CaMgAsBr (Pmm2)

CaMgAsBr was derived from CaMgAsI (Pmm2; itself a randomly generated crystal) by replacing I by Br.

Method
The geometry is from PBEsol (VASP, 450 eV cutoff) under symmetry constraints. Single-point runs followed with the hybrid HSE06@PBE (GPAW) and PBE (Quantum ESPRESSO). Values from the machine-learned potential PET-OMat-S follow a separate relaxation.

Computing times, on virtual CPUs of a shared server
Method | k-points | One run
PBEsol (VASP) | 6×6×4 | not given
PBE (Quantum ESPRESSO) | 6×6×4 | 2.7 min on 1 CPU
HSE06@PBE (GPAW) | 4×3×2 | not given
PET-OMat-S | n/a | under 1 s on 1 CPU
One run is the wall time to compute the 4-atom cell from scratch, at fixed geometry with those k-points, plus any analysis of its bands, orbitals and charges, which differs between methods.

A machine-learned potential finds that this structure, once disturbed, distorts and gains at least 42 meV per atom. The formation energy's elemental references include the Br2 molecule.

Properties
Property | Method and value
Band gap (eV) | PBEsol gives 0.99, HSE06@PBE gives 1.74, PBE gives 1.08
Formation energy (eV/atom) | PBEsol gives −1.042, PET-OMat-S gives −1.078
Volume per atom (Å³) | PBEsol gives 31.65, PET-OMat-S gives 33.36
Bulk modulus (GPa) | PET-OMat-S gives 23
Harmonic-mean electron mass (m_e) | PBEsol gives 0.194
Harmonic-mean hole mass (m_e) | PBEsol gives 1.88

In PBEsol the gap is indirect; the valence edge is mainly As p. Local-orbital PBE+D3 in the program CP2K has no result, as it failed a test of convergence.

Stability
At 0 K, PET-OMat-S finds it unstable, with imaginary vibration in a supercell of 32 atoms (down to 28i cm⁻¹).

Structure
{"space_group": "Pmm2 (No. 25)", "abc_angstrom": [4.628, 4.73, 5.783], "angles": [90, 90, 90], "sites": [["Mg", "1d", 0.5, 0.5, 0.1073], ["Ca", "1a", 0, 0, 0.5405], ["As", "1b", 0, 0.5, 0.2811], ["Br", "1c", 0.5, 0, 0.835]]}

Ca has 2 As at 2.80 and 2 Br at 2.87 Å; Mg has 2 As at 2.52 and 2 Br at 2.84 Å.